Relaxed surfaces of SiO2 (Im-3m)

Miller indices refer to the conventional cell with roughly a = 14.9 Å. A slab's termination, or an adsorbate's site, needn't be the most stable one. Unless it was free, the lattice is the bulk crystal's, which may come from another functional.

A (110) slab (48 O and 24 Si atoms), relaxed in r2SCAN:
72
Lattice="12.9084 0 0 -4.3028 12.1702 0 0 0 24.2597" pbc="T T F"
O 8.726 0.277 6.77
O -2.647 8.319 6.77
Si 8.924 0.769 8.188
Si -2.249 8.67 8.188
O 9.395 2.453 8.305
O -0.819 9.675 8.305
Si 10.519 3.363 8.819
Si -0.336 11.038 8.819
O 10.335 4.912 8.947
O 1.186 11.381 8.947
O 10.085 0.096 9.162
O 7.605 0.865 9.211
O -1.719 7.458 9.211
O -3.272 9.54 9.162
O 11.897 2.792 9.332
O -1.333 12.147 9.332
Si 6.513 0.027 9.974
Si -2.145 6.15 9.974
O 1.104 1.562 10.297
O 7.49 10.593 10.309
Si 8.979 10.017 10.526
Si 6.451 11.805 10.526
Si 2.093 0.347 10.682
Si -0.37 2.089 10.682
O 5.567 1.017 10.843
O -0.897 5.588 10.843
O 9.475 6.344 10.929
O 2.823 11.048 10.929
O 11.579 0.906 11.157
O -3.006 11.219 11.157
O 8.956 8.854 11.641
O 5.362 11.395 11.641
O 3.134 0.788 11.822
O -0.302 3.217 11.822
Si 4.64 1.283 12.13
Si -0.337 4.802 12.13
Si 8.996 7.33 12.13
Si 3.913 10.925 12.13
O 4.605 2.868 12.438
O 1.169 5.297 12.438
O 7.546 6.86 12.618
O 3.953 9.402 12.618
O 5.632 5.179 13.102
O 3.006 7.036 13.102
O 10.086 7.207 13.33
O 3.433 11.911 13.33
O 5.2 0.497 13.417
O -1.264 5.068 13.417
Si 4.673 3.996 13.577
Si 2.21 5.738 13.577
Si 6.457 6.451 13.734
Si 3.929 8.238 13.734
O 3.199 4.524 13.963
O 5.418 7.662 13.95
Si 10.698 6.058 14.285
Si 2.145 12.106 14.285
O 5.314 3.293 14.927
O 1.333 6.108 14.927
O 9.607 5.22 15.049
O 1.719 10.797 15.049
O 7.126 5.989 15.098
O 3.272 8.715 15.098
O 6.876 1.173 15.313
O -1.186 6.874 15.313
Si 6.692 2.722 15.441
Si 0.336 7.217 15.441
O 7.817 3.633 15.955
O 0.819 8.58 15.955
Si 8.287 5.316 16.072
Si 2.249 9.585 16.072
O 8.485 5.808 17.489
O 2.647 9.936 17.489

A (111) slab (144 O and 72 Si atoms), relaxed in r2SCAN:
216
Lattice="21.0793 0 0 10.5397 18.2552 0 0 0 25.9352" pbc="T T F"
O 10.438 12.433 6.8
O 5.151 2.834 7.018
O 6.783 0.544 7.33
O 7.657 12.043 7.25
Si 11.879 12.833 7.343
O 15.562 11.364 7.401
O 8.914 14.482 7.399
O 4.047 0.465 7.498
Si 4.014 3.853 7.466
O 17.47 5.72 7.528
Si 9.038 12.878 7.533
O 12.089 14.385 7.523
O 4.27 5.352 7.639
O 14.534 1.242 7.703
Si 5.393 1.343 7.673
O 2.633 3.15 7.708
O 24.489 7.939 7.667
O 12.891 11.727 7.654
O 17.132 0.886 7.931
O 18.9 3.256 7.916
O 29.297 16.945 8.043
O 12.715 16.933 8.09
O 16.343 3.42 8.223
Si 17.706 4.294 8.226
O 21.278 2.421 8.331
Si 15.915 1.873 8.369
Si 14.478 11.6 8.435
Si 24.654 6.717 8.548
Si 30.01 15.599 8.592
Si 12.039 15.586 8.679
Si 13.644 18.117 8.696
Si 17.678 6.755 8.843
Si 28.645 18.205 8.83
Si 1.679 2.548 8.92
Si 7.467 11.888 8.909
Si 7.032 0.365 8.976
Si 19.808 2.415 8.984
O 18.798 7.751 9.036
O 10.484 15.858 8.989
O 9.052 12.412 9.118
Si 14.169 0.609 9.193
O 23.318 5.953 9.192
O 14.414 13.049 9.243
O 19.335 0.907 9.255
O 2.224 1.084 9.278
O 5.805 1.475 9.266
O 25.217 17.339 9.445
O 7.139 10.47 9.545
O 27.558 13.043 9.463
O 17.097 17.162 9.482
O 8.446 0.777 9.584
O 16.216 6.83 9.567
O 14.09 10.495 9.589
O 12.662 0.821 9.678
O 18.231 5.057 9.669
O 4.674 6.674 9.777
O 15.344 1.57 9.895
O 12.853 15.039 9.94
O 29.226 15.07 9.892
O 14.514 17.562 9.913
O 22.828 3.561 10.15
O 27.814 17.66 10.099
O 20.96 5.441 10.336
Si 14.217 14.194 10.315
O 15.496 15.196 10.3
O 19.741 3.16 10.424
Si 22.574 5.177 10.366
Si 27.898 14.306 10.429
O 26.653 15.332 10.407
Si 15.823 16.757 10.417
Si 26.414 16.928 10.482
Si 19.547 4.753 10.682
O 5.655 8.858 10.995
O 10.518 0.341 11.136
Si 8.99 0.843 11.125
Si 15.794 7.23 11.077
Si 5.201 7.313 11.137
Si 6.833 9.935 11.061
Si 14.265 9.947 11.075
Si 12.043 0.849 11.183
O 15.369 8.771 11.184
O 8.875 2.363 11.64
O 14.556 6.29 11.559
O 6.474 6.438 11.64
O 8.194 9.291 11.636
O 12.828 9.375 11.58
O 12.121 2.359 11.724
O 23.168 5.49 11.824
O 14.007 13.659 11.81
O 28.181 13.751 11.912
O 16.151 17.207 11.925
O 27.481 11.196 11.979
O 25.991 17.357 11.973
O 18.641 18.109 12.035
O 19.018 5.125 12.138
O 17.054 6.937 12.059
O 14.743 11.124 12.086
O 23.447 18.107 12.109
O 25.11 7.261 12.26
O 8.296 4.765 12.499
O 12.64 4.778 12.53
O 10.527 8.508 12.496
Si 13.62 6.019 12.85
Si 14.249 12.453 12.849
Si 8.929 3.352 12.928
Si 7.387 6.038 12.905
Si 24.108 6.193 12.926
Si 8.984 8.685 12.912
Si 12.084 8.733 12.859
Si 27.883 12.482 12.871
Si 17.289 17.824 12.885
Si 24.821 17.892 12.941
Si 12.016 3.369 12.984
Si 17.971 6.021 12.999
O 12.748 7.311 13.226
O 8.344 7.265 13.325
O 10.464 3.537 13.395
O 6.214 0.944 13.526
O 14.737 1.03 13.609
O 12.852 12.202 13.608
O 3.895 5.068 13.716
O 8.132 12.182 13.734
O 26.638 12.853 13.834
O 17.067 5.002 13.876
O 23.136 6.966 13.95
O 15.405 12.891 13.888
O 18.832 6.979 13.972
O 17.64 16.744 14.022
O 8.096 2.698 14.145
O 14.529 5.66 14.142
O 12.217 9.692 14.15
O 24.514 16.778 14.061
O 12.824 2.756 14.242
O 6.449 5.654 14.167
O 8.851 9.685 14.175
Si 6.673 2.068 14.608
O 5.538 3.213 14.608
Si 14.224 2.092 14.727
Si 5.183 4.778 14.655
Si 9.013 11.21 14.685
Si 12.105 11.227 14.662
O 10.545 11.662 14.676
Si 15.733 4.795 14.767
O 15.35 3.242 14.851
Si 26.259 13.368 15.312
O 25.936 14.948 15.319
O 20.993 6.385 15.403
Si 19.5 6.982 15.434
Si 22.506 6.952 15.424
Si 15.843 13.351 15.357
O 16.242 14.918 15.351
Si 17.353 16.071 15.451
Si 24.786 16.064 15.469
O 17.22 12.525 15.735
O 24.919 12.594 15.811
O 23.372 15.318 15.875
O 18.793 15.381 15.878
O 6.878 1.4 16.041
O 19.548 8.506 15.987
O 22.473 8.479 15.96
O 13.952 1.327 16.106
O 12.796 11.334 16.097
O 4.843 5.199 16.193
O 8.434 11.313 16.205
O 16.017 5.351 16.28
O 27.519 13.082 16.298
O 23.398 5.991 16.383
O 18.575 6.066 16.414
O 25.282 7.854 16.529
O 26.898 10.518 16.502
O 14.761 13.01 16.47
O 16.744 7.993 16.642
O 16.979 17.142 16.57
O 25.121 17.106 16.631
O 23.06 10.932 16.733
O 19.068 10.959 16.793
Si 7.001 11.649 16.818
O 21.07 14.481 16.845
Si 3.849 6.259 16.854
Si 17.067 6.364 16.913
Si 18.019 12.136 17.055
Si 24.127 12.079 17.114
Si 19.512 14.736 17.141
Si 22.641 14.687 17.144
Si 22.558 9.469 17.22
Si 13.392 12.402 17.202
Si 6.461 0.392 17.261
Si 14.629 0.382 17.273
Si 19.581 9.49 17.253
O 18.785 13.418 17.695
O 23.306 13.359 17.723
O 21.069 9.609 17.859
O 8.092 0.281 18.007
O 12.491 13.324 18.001
O 15.813 0.84 18.102
Si 25.039 8.184 18.135
Si 26.471 10.601 18.1
Si 17.1 8.263 18.23
O 14.204 11.204 18.231
O 16.933 11.617 18.193
O 13.158 0.225 18.287
O 5.454 0.759 18.334
O 23.589 8.895 18.337
O 25.136 11.524 18.252
O 22.704 15.857 18.346
O 18.544 8.967 18.408
Si 15.65 10.736 18.422
O 19.478 15.889 18.357
Si 19.638 17.451 18.373
O 3.94 6.571 18.49
O 6.761 11.448 18.456
Si 22.616 17.415 18.462
O 17.052 6.66 18.563
O 26.178 9.153 18.764
O 21.121 17.918 18.792
O 15.974 9.257 18.904

A (111) slab (240 O and 120 Si atoms), relaxed in r2SCAN:
360
Lattice="21.0793 0 0 10.5397 18.2552 0 0 0 34.5408" pbc="T T F"
O 10.452 12.421 6.873
O 5.164 2.773 7.031
O 7.666 12.044 7.299
O 6.787 0.48 7.392
Si 11.887 12.827 7.426
Si 4.039 3.806 7.479
O 17.463 5.713 7.533
O 15.584 11.388 7.497
O 8.931 14.478 7.46
O 4.051 0.419 7.55
O 24.522 7.868 7.573
Si 9.047 12.873 7.593
O 12.085 14.378 7.62
O 14.531 1.24 7.724
Si 5.4 1.294 7.713
O 2.644 3.125 7.708
O 4.324 5.296 7.675
O 12.911 11.735 7.742
O 18.904 3.253 7.926
O 17.13 0.877 7.957
O 29.301 16.938 8.091
O 16.347 3.414 8.235
Si 17.708 4.291 8.234
O 12.709 16.915 8.171
O 21.285 2.411 8.343
Si 15.914 1.869 8.388
Si 24.702 6.698 8.521
Si 14.497 11.629 8.527
Si 30.009 15.594 8.653
Si 17.683 6.756 8.841
Si 12.032 15.578 8.773
Si 13.643 18.103 8.758
Si 1.688 2.544 8.929
Si 28.644 18.205 8.864
Si 7.027 0.331 9.042
Si 19.814 2.417 8.996
O 18.816 7.739 9.021
Si 7.462 11.888 8.955
O 10.476 15.853 9.075
Si 14.163 0.615 9.216
O 23.377 5.96 9.21
O 9.047 12.408 9.178
O 19.333 0.913 9.28
O 2.227 1.085 9.312
O 5.805 1.454 9.305
O 14.433 13.085 9.325
O 27.548 13.038 9.507
O 25.213 17.346 9.474
O 8.44 0.751 9.646
O 16.226 6.852 9.572
O 7.128 10.469 9.587
O 17.082 17.142 9.577
O 12.655 0.818 9.701
O 18.233 5.058 9.674
O 4.73 6.728 9.741
O 14.103 10.537 9.689
O 15.339 1.578 9.915
O 29.212 15.063 9.945
O 12.838 15.037 10.044
O 14.5 17.564 9.99
O 22.849 3.571 10.146
O 27.811 17.665 10.134
O 20.979 5.449 10.26
O 19.759 3.174 10.429
Si 22.59 5.188 10.355
Si 14.205 14.198 10.427
O 26.635 15.339 10.418
Si 27.873 14.309 10.469
O 15.472 15.212 10.468
Si 15.806 16.775 10.526
Si 26.407 16.934 10.511
Si 19.575 4.774 10.659
Si 15.824 7.241 11.092
Si 5.225 7.31 11.135
O 5.658 8.867 11.064
Si 6.837 9.943 11.108
O 10.522 0.327 11.177
Si 8.997 0.831 11.18
Si 12.047 0.838 11.211
O 15.401 8.782 11.224
Si 14.295 9.955 11.158
O 14.581 6.31 11.578
O 6.507 6.439 11.622
O 12.13 2.35 11.747
O 8.896 2.358 11.68
O 8.208 9.302 11.666
O 12.859 9.379 11.666
O 23.119 5.503 11.838
O 13.972 13.617 11.904
O 27.485 11.203 12.029
O 28.123 13.773 11.964
O 16.135 17.285 12.015
O 25.993 17.354 12.007
O 19.101 5.179 12.122
O 17.096 6.939 12.051
O 18.646 18.12 12.111
O 23.456 18.1 12.131
O 25.127 7.202 12.243
O 14.778 11.108 12.195
O 8.312 4.765 12.503
O 12.709 4.756 12.549
O 10.541 8.53 12.555
Si 8.963 3.366 12.949
Si 7.399 6.036 12.901
Si 13.665 6.013 12.877
Si 24.135 6.129 12.921
Si 8.988 8.688 12.944
Si 12.103 8.711 12.922
Si 27.902 12.487 12.92
Si 12.045 3.367 13.001
Si 17.999 6.001 12.988
Si 14.279 12.435 12.955
Si 17.313 17.817 12.98
Si 24.808 17.846 12.983
O 8.355 7.26 13.337
O 12.751 7.278 13.26
O 10.496 3.575 13.402
O 3.937 4.945 13.605
O 6.279 0.916 13.704
O 14.72 0.959 13.708
O 8.212 12.199 13.688
O 17.089 4.905 13.752
O 12.903 12.163 13.755
O 18.779 6.923 14.044
O 23.267 6.887 14.037
O 26.727 12.808 13.973
O 15.43 12.902 13.982
O 6.445 5.655 14.15
O 17.653 16.681 14.058
O 24.49 16.704 14.063
O 8.147 2.73 14.189
O 14.593 5.675 14.16
O 12.24 9.645 14.239
O 8.819 9.676 14.213
O 12.831 2.739 14.265
Si 5.177 4.777 14.636
Si 6.749 2.101 14.703
Si 14.238 2.101 14.748
O 5.592 3.219 14.708
Si 15.808 4.781 14.732
Si 8.991 11.208 14.7
Si 12.091 11.176 14.735
O 10.544 11.621 14.712
O 15.378 3.232 14.805
O 21.024 6.504 15.371
Si 26.333 13.371 15.434
O 25.941 14.933 15.358
O 16.172 14.965 15.439
Si 19.49 6.976 15.486
Si 22.565 6.955 15.476
Si 15.793 13.396 15.468
Si 24.786 16.047 15.501
Si 17.35 16.058 15.513
O 19.405 8.497 16.01
O 22.673 8.479 15.991
O 17.053 12.544 16.007
O 25.071 12.523 15.972
O 18.726 15.391 16.02
O 23.407 15.392 16.024
O 4.757 5.284 16.105
O 6.996 1.513 16.182
O 14.018 1.461 16.206
O 16.188 5.305 16.206
O 8.378 11.346 16.181
O 12.67 11.298 16.235
O 27.593 13.215 16.434
O 18.736 5.975 16.508
O 23.305 5.952 16.506
O 14.526 13.186 16.451
O 16.88 17.227 16.524
O 25.281 17.186 16.537
O 18.895 10.911 16.849
O 23.232 10.888 16.818
O 21.06 14.608 16.867
Si 3.653 5.676 17.208
Si 24.158 12.13 17.245
Si 7.448 12.153 17.217
Si 6.804 0.332 17.262
Si 14.253 0.284 17.279
Si 17.335 5.705 17.264
Si 19.521 9.492 17.273
Si 22.591 9.477 17.253
Si 13.608 12.124 17.25
Si 17.965 12.149 17.279
Si 19.52 14.8 17.293
Si 22.603 14.788 17.286
O 21.06 9.68 17.703
O 18.882 13.392 17.732
O 23.236 13.369 17.697
O 12.85 0.032 18.041
O 8.208 0.09 18.033
O 4.157 7.007 17.972
O 16.858 7.044 18.031
O 6.533 11.078 17.997
O 14.532 11.059 18.04
O 5.654 0.741 18.309
O 15.4 0.713 18.322
O 3.469 4.469 18.257
O 17.565 4.508 18.316
O 8.363 12.968 18.261
O 12.698 12.952 18.291
O 18.717 8.879 18.53
O 23.407 8.86 18.499
O 17.036 11.748 18.536
O 25.097 11.743 18.498
O 19.397 15.82 18.539
O 22.709 15.783 18.553
Si 17.342 8.21 19.04
Si 24.801 8.199 18.97
O 25.98 9.294 18.959
Si 15.781 10.873 19.047
Si 26.355 10.856 18.983
O 16.17 9.313 19.103
Si 19.512 17.344 19.053
Si 22.605 17.31 19.064
O 21.063 17.78 19.135
O 4.83 2.786 19.747
O 16.183 2.788 19.744
O 10.519 12.633 19.743
Si 5.227 1.231 19.78
Si 15.788 1.23 19.797
Si 3.681 3.914 19.752
Si 17.329 3.916 19.794
Si 8.967 13.063 19.751
Si 12.068 13.068 19.767
O 3.977 0.334 20.271
O 17.032 0.349 20.331
O 2.282 3.29 20.264
O 18.718 3.284 20.321
O 8.81 14.587 20.263
O 12.214 14.597 20.269
O 17.627 7.598 20.5
O 24.584 7.642 20.46
O 26.732 11.312 20.478
O 15.386 11.377 20.522
O 18.827 17.418 20.512
O 23.28 17.384 20.524
O 4.163 5.099 20.737
O 8.182 12.053 20.741
O 6.465 1.058 20.804
O 14.525 1.064 20.788
O 16.845 5.089 20.794
O 12.844 12.08 20.785
O 21.049 2.486 21.17
O 12.632 17.016 21.158
O 29.438 16.993 21.181
Si 24.768 6.439 21.507
Si 27.864 11.794 21.511
Si 13.586 18.25 21.549
Si 7.417 0.007 21.57
Si 19.507 2.671 21.591
Si 22.598 2.691 21.558
Si 17.312 6.431 21.559
Si 14.244 11.835 21.554
Si 30.034 15.547 21.558
Si 12.055 15.565 21.554
Si 28.506 18.239 21.597
Si 24.143 18.251 21.57
O 18.878 1.246 22.001
O 2.165 1.271 21.964
O 10.505 15.686 21.971
O 27.36 13.146 22.228
O 23.364 6.194 22.253
O 14.739 13.187 22.279
O 18.645 6.155 22.427
O 25.058 17.246 22.441
O 12.604 0.818 22.533
O 8.408 0.851 22.529
O 16.099 6.906 22.513
O 17.063 17.246 22.459
O 4.843 6.837 22.557
O 7.034 10.634 22.604
O 13.991 10.671 22.641
O 22.743 3.686 22.815
O 29.241 14.915 22.812
O 12.862 14.969 22.818
O 14.514 17.86 22.815
O 19.389 3.661 22.863
O 27.594 17.847 22.873
Si 22.625 5.223 23.323
O 21.067 5.653 23.343
Si 14.242 14.304 23.343
Si 27.839 14.263 23.301
O 26.696 15.4 23.338
Si 19.537 5.19 23.37
O 15.395 15.435 23.416
Si 15.752 16.993 23.374
Si 26.343 16.96 23.379
Si 9.01 0.898 24.019
Si 12.024 0.878 24.031
Si 5.295 7.292 24.025
Si 15.735 7.377 24.005
O 5.687 8.857 24.027
O 10.509 0.321 24.064
O 15.414 8.955 24.051
Si 6.809 10.004 24.06
Si 14.224 10.036 24.093
O 6.671 6.449 24.363
O 9.019 2.437 24.54
O 12.017 2.426 24.517
O 14.398 6.584 24.48
O 8.249 9.297 24.464
O 12.822 9.256 24.483
O 28.084 13.596 24.731
O 23.322 5.325 24.752
O 13.952 13.63 24.765
O 18.975 5.287 24.896
O 25.996 17.394 24.91
O 16.059 17.51 24.897
O 16.994 7.067 24.984
O 18.608 18.246 24.987
O 23.469 18.201 25.003
O 14.815 1.8 25.187
O 16.358 4.501 25.179
O 4.229 6.952 25.152
O 6.495 11.09 25.183
O 14.476 11.126 25.227
O 6.225 1.903 25.252
O 12.546 4.891 25.333
O 8.542 4.886 25.377
Si 14.444 0.211 25.522
Si 6.569 0.276 25.515
Si 17.541 5.63 25.504
O 10.523 8.428 25.453
Si 7.492 6.057 25.669
Si 8.963 8.669 25.738
Si 9.064 3.413 25.815
Si 12.057 3.413 25.788
Si 13.587 6.049 25.76
Si 12.09 8.644 25.759
Si 23.954 6.33 25.894
Si 14.568 12.632 25.917
Si 27.519 12.586 25.894
O 8.254 7.343 26.301
O 10.557 3.528 26.404
O 12.744 7.319 26.36
Si 14.524 2.147 26.782
Si 6.607 2.171 26.835
Si 15.921 4.582 26.775
O 6.426 5.521 26.819
O 23.085 7.22 26.761
O 7.98 12.456 26.807
O 15.747 13.019 26.788
O 26.392 12.957 26.837
O 13.064 2.85 26.929
O 3.699 5.08 26.85
O 14.577 5.493 26.916
O 12.144 9.83 26.946
O 13.073 12.483 26.897
O 8.049 2.882 26.984
Si 5.149 4.631 27.048
O 8.904 9.818 26.955
Si 9.033 11.378 27.046
O 17.287 5.429 27.141
Si 12.022 11.386 27.071
O 14.489 0.54 27.155
O 6.579 0.566 27.165
O 15.635 3.13 27.436
O 10.522 11.853 27.429
O 5.487 3.155 27.532

A (100) slab (96 O and 48 Si atoms), relaxed in r2SCAN with the first 56 atoms held:
144
Lattice="14.9053 0 0 0 14.9053 0 0 0 28.6253" pbc="T T F"
O 4.985 1.918 11.845
O 9.92 1.918 11.845
O 1.918 4.985 11.845
O 12.987 4.985 11.845
O 1.918 9.92 11.845
O 12.987 9.92 11.845
O 4.985 12.987 11.845
O 9.92 12.987 11.845
O 2.467 2.467 12.395
O 12.438 2.467 12.395
O 2.467 12.438 12.395
O 12.438 12.438 12.395
O 3.299 0 12.539
O 11.606 0 12.539
O 0 3.299 12.539
O 0 11.606 12.539
Si 3.726 1.54 12.773
Si 11.179 1.54 12.773
Si 1.54 3.726 12.773
Si 13.365 3.726 12.773
Si 1.54 11.179 12.773
Si 13.365 11.179 12.773
Si 3.726 13.365 12.773
Si 11.179 13.365 12.773
O 4.153 1.773 14.313
O 10.752 1.773 14.313
O 1.773 4.153 14.313
O 13.132 4.153 14.313
O 1.773 10.752 14.313
O 13.132 10.752 14.313
O 4.153 13.132 14.313
O 10.752 13.132 14.313
Si 3.726 1.54 15.853
Si 11.179 1.54 15.853
Si 1.54 3.726 15.853
Si 13.365 3.726 15.853
Si 1.54 11.179 15.853
Si 13.365 11.179 15.853
Si 3.726 13.365 15.853
Si 11.179 13.365 15.853
O 3.299 0 16.086
O 11.606 0 16.086
O 0 3.299 16.086
O 0 11.606 16.086
O 2.467 2.467 16.231
O 12.438 2.467 16.231
O 2.467 12.438 16.231
O 12.438 12.438 16.231
O 4.985 1.918 16.78
O 9.92 1.918 16.78
O 1.918 4.985 16.78
O 12.987 4.985 16.78
O 1.918 9.92 16.78
O 12.987 9.92 16.78
O 4.985 12.987 16.78
O 9.92 12.987 16.78
O 11.457 6.193 6.856
O 4.798 4.847 8.027
O 4.936 9.968 8.06
Si 11.171 6.185 8.37
O 9.929 5.055 8.756
O 7.34 4.396 8.916
Si 8.855 4.012 9.028
O 4.499 7.424 8.99
O 10.495 7.537 9.03
O 7.498 10.367 9.015
Si 5.728 4.126 9.173
Si 4.157 5.866 9.191
Si 4.226 9.009 9.213
Si 10.713 9.118 9.226
Si 5.921 10.643 9.216
Si 9.098 10.641 9.204
O 5.592 2.538 9.389
O 9.232 2.536 9.408
O 2.58 5.654 9.414
O 12.347 5.66 9.378
O 2.64 9.241 9.425
O 12.317 9.364 9.405
O 5.68 12.237 9.427
O 9.257 12.263 9.405
O 14.901 5.599 10.111
O 0.016 9.321 10.079
O 5.6 14.864 10.079
O 9.301 14.869 10.088
O 5.128 5.119 10.338
O 5.205 9.685 10.374
O 9.762 9.753 10.453
Si 8.979 1.442 10.636
Si 5.878 1.47 10.591
Si 1.499 5.916 10.606
Si 13.37 5.922 10.579
Si 1.525 8.998 10.59
Si 13.393 9.02 10.575
Si 5.915 13.34 10.59
Si 8.997 13.333 10.586
O 7.433 1.616 11.039
O 13.285 7.474 11.029
O 1.624 7.458 11.065
O 7.456 13.276 11.065
O 7.457 1.566 17.562
O 1.642 7.446 17.62
O 13.328 7.448 17.559
O 7.46 13.238 17.659
Si 5.917 1.549 18.041
Si 9 1.525 18.046
Si 13.39 5.908 18.041
Si 13.393 8.989 18.035
Si 5.909 13.438 18.024
Si 1.53 5.892 18.068
Si 1.517 8.999 18.054
Si 9.036 13.377 18.078
O 5.572 0.023 18.524
O 9.329 0.006 18.525
O 7.457 4.473 18.466
O 14.903 5.571 18.521
O 10.438 7.48 18.513
O 14.902 9.333 18.504
O 5.646 2.614 19.216
O 9.274 2.619 19.208
O 2.563 5.564 19.244
O 12.291 5.623 19.2
O 12.341 9.263 19.23
O 9.361 12.336 19.245
O 5.539 12.38 19.241
O 2.524 9.333 19.253
Si 6.278 4.074 19.584
Si 8.616 4.061 19.585
Si 10.867 6.295 19.599
Si 10.903 8.63 19.633
O 5.124 5.148 19.759
O 9.773 5.143 19.845
Si 5.985 10.98 19.806
O 9.864 9.81 19.875
O 4.946 9.861 19.975
O 7.482 10.715 20.071
Si 3.752 5.847 20.325
O 4.048 7.451 20.3
Si 9.096 11.161 20.345
Si 3.569 8.988 20.443
O 7.452 3.917 20.752
O 11.049 7.439 20.783
O 3.383 5.302 21.769
O 9.3 11.608 21.829
O 3.133 9.461 21.874

A (310) slab (144 O and 72 Si atoms), relaxed in r2SCAN:
216
Lattice="14.9053 0 0 -7.4527 23.5674 0 0 0 27.2955" pbc="T T F"
O 7.453 3.401 6.327
Si 5.86 3.168 6.762
Si 9.045 3.168 6.762
O -5.353 17.381 7.335
O 5.353 17.381 7.335
O 0 20.569 7.254
O 5.666 1.738 7.517
O 9.239 1.738 7.517
O 3.754 6.697 7.461
O 11.151 6.697 7.461
Si -1.537 21.065 7.51
Si 1.537 21.065 7.51
O -1.673 22.654 7.554
O 1.673 22.654 7.554
O 5.208 4.333 7.692
O 9.697 4.333 7.692
O 6.716 10.593 8.036
O 8.189 10.593 8.036
Si 4.023 5.272 8.265
Si 10.882 5.272 8.265
O 2.661 4.407 8.443
O 12.244 4.407 8.443
Si 5.937 0.46 8.454
Si 8.968 0.46 8.454
O 7.453 18.656 8.524
O -2.424 20.198 8.479
O 2.424 20.198 8.479
Si 5.898 18.172 8.568
Si 9.008 18.172 8.568
O -5.038 19.595 8.789
O 5.038 19.595 8.789
O 0 4.205 8.936
Si 3.965 7.523 8.889
Si 10.941 7.523 8.889
O 5.011 8.726 8.871
O 9.895 8.726 8.871
O 7.453 0.492 8.998
Si 6.117 9.783 9.361
Si 8.788 9.783 9.361
O 2.572 8.052 9.51
O 12.333 8.052 9.51
Si -3.788 20.268 9.459
Si 3.788 20.268 9.459
Si 1.489 4.392 9.577
Si 13.416 4.392 9.577
O 4.455 6.11 9.63
O 10.451 6.11 9.63
O -4.059 21.857 9.633
O 4.059 21.857 9.633
O 4.96 0.398 9.704
O 9.946 0.398 9.704
O 7.453 9.056 9.948
O 5.693 17.391 10.007
O 9.212 17.391 10.007
O 0 7.9 10.097
O 2.456 0.638 10.316
O 12.45 0.638 10.316
O -1.534 5.775 10.399
O 1.534 5.775 10.399
Si -3.74 23.217 10.422
Si 3.74 23.217 10.422
Si -1.481 7.384 10.501
Si 1.481 7.384 10.501
O 5.492 10.795 10.451
O 9.413 10.795 10.451
O 1.806 3.186 10.595
O 13.099 3.186 10.595
O 0 1.275 10.782
O -3.299 19.611 10.843
O 3.299 19.611 10.843
Si 1.523 1.686 11.1
Si 13.383 1.686 11.1
Si 5.922 17.217 11.571
Si 8.983 17.217 11.571
Si 5.895 11.478 11.87
Si 9.01 11.478 11.87
O 5.623 13.067 11.85
O 9.283 13.067 11.85
O -3.334 22.922 11.947
O 3.334 22.922 11.947
O -1.822 7.789 12.017
O 1.822 7.789 12.017
O 5.547 15.699 12.001
O 9.358 15.699 12.001
O 7.453 17.526 12.009
O 7.453 11.18 12.185
O -4.956 18.23 12.403
O 4.956 18.23 12.403
Si -3.752 19.285 12.372
Si 3.752 19.285 12.372
O 1.814 1.615 12.684
O 13.091 1.615 12.684
Si 5.902 14.361 12.803
Si 9.003 14.361 12.803
O 5.007 10.782 13.022
O 9.898 10.782 13.022
O -4.244 20.68 13.047
O 4.244 20.68 13.047
O -2.461 18.742 13.162
O 2.461 18.742 13.162
Si -1.533 8.714 13.298
Si 1.533 8.714 13.298
O 0 9.222 13.292
O -2.496 9.999 13.275
O 2.496 9.999 13.275
O 7.453 14.348 13.267
Si -3.747 22.185 13.332
Si 3.747 22.185 13.332
O 0 0.205 14.004
Si 1.533 0.713 13.997
Si 13.372 0.713 13.997
Si 3.706 10.81 13.964
Si 11.199 10.81 13.964
O 0 18.647 14.029
O -4.956 22.995 14.02
O 4.956 22.995 14.02
O 4.991 14.253 14.133
O 9.914 14.253 14.133
O -3.209 12.315 14.248
O 3.209 12.315 14.248
O -2.446 22.213 14.274
O 2.446 22.213 14.274
Si -1.55 18.634 14.492
Si 1.55 18.634 14.492
O -1.814 7.812 14.612
O 1.814 7.812 14.612
Si -3.701 13.71 14.924
Si 3.701 13.71 14.924
O -2.496 14.764 14.893
O 2.496 14.764 14.893
O 0 21.814 15.111
O 1.822 1.638 15.279
O 13.083 1.638 15.279
O 4.118 10.073 15.349
O 10.787 10.073 15.349
O 0 15.469 15.286
O -1.905 17.295 15.294
O 1.905 17.295 15.294
O -1.83 19.927 15.446
O 1.83 19.927 15.446
Si -1.557 21.517 15.426
Si 1.557 21.517 15.426
Si -1.53 15.777 15.725
Si 1.53 15.777 15.725
Si -1.523 7.741 16.195
Si 1.523 7.741 16.195
O 0 8.152 16.513
O -4.154 13.383 16.452
O 4.154 13.383 16.452
O -1.806 6.241 16.701
O 1.806 6.241 16.701
Si 1.481 2.043 16.795
Si 13.424 2.043 16.795
O -1.96 22.2 16.845
O 1.96 22.2 16.845
O 1.534 3.652 16.897
O 13.371 3.652 16.897
Si 3.713 9.777 16.873
Si 11.192 9.777 16.873
O -2.456 8.789 16.98
O 2.456 8.789 16.98
O 0 1.527 17.199
O 7.453 0.371 17.348
O -1.76 15.604 17.288
O 1.76 15.604 17.288
O 4.96 9.029 17.592
O 9.946 9.029 17.592
O 4.455 3.317 17.666
O 10.451 3.317 17.666
Si -1.489 5.035 17.718
Si 1.489 5.035 17.718
O -3.394 11.138 17.663
O 3.394 11.138 17.663
O 2.572 1.375 17.786
O 12.333 1.375 17.786
Si -3.664 12.726 17.836
Si 3.664 12.726 17.836
Si -1.336 23.211 17.935
Si 1.336 23.211 17.935
O 7.453 8.935 18.297
O 5.011 0.701 18.424
O 9.895 0.701 18.424
Si 3.965 1.904 18.407
Si 10.941 1.904 18.407
O 0 5.222 18.36
O -2.415 13.4 18.506
O 2.415 13.4 18.506
Si -1.555 14.822 18.727
Si 1.555 14.822 18.727
Si 5.937 8.967 18.841
Si 8.968 8.967 18.841
O 5.029 12.796 18.817
O 9.876 12.796 18.817
O 0 14.338 18.772
O 2.661 5.02 18.852
O 12.244 5.02 18.852
Si 4.023 4.155 19.031
Si 10.882 4.155 19.031
O -0.736 22.401 19.259
O 0.736 22.401 19.259
O 5.208 5.094 19.604
O 9.697 5.094 19.604
O 5.779 10.341 19.741
O 9.126 10.341 19.741
O 3.754 2.73 19.834
O 11.151 2.73 19.834
O 5.666 7.689 19.778
O 9.239 7.689 19.778
Si 5.915 11.929 19.786
Si 8.99 11.929 19.786
O 7.453 12.425 20.041
O -2.099 15.613 19.961
O 2.099 15.613 19.961
Si 5.86 6.259 20.534
Si 9.045 6.259 20.534
O 7.453 6.026 20.969
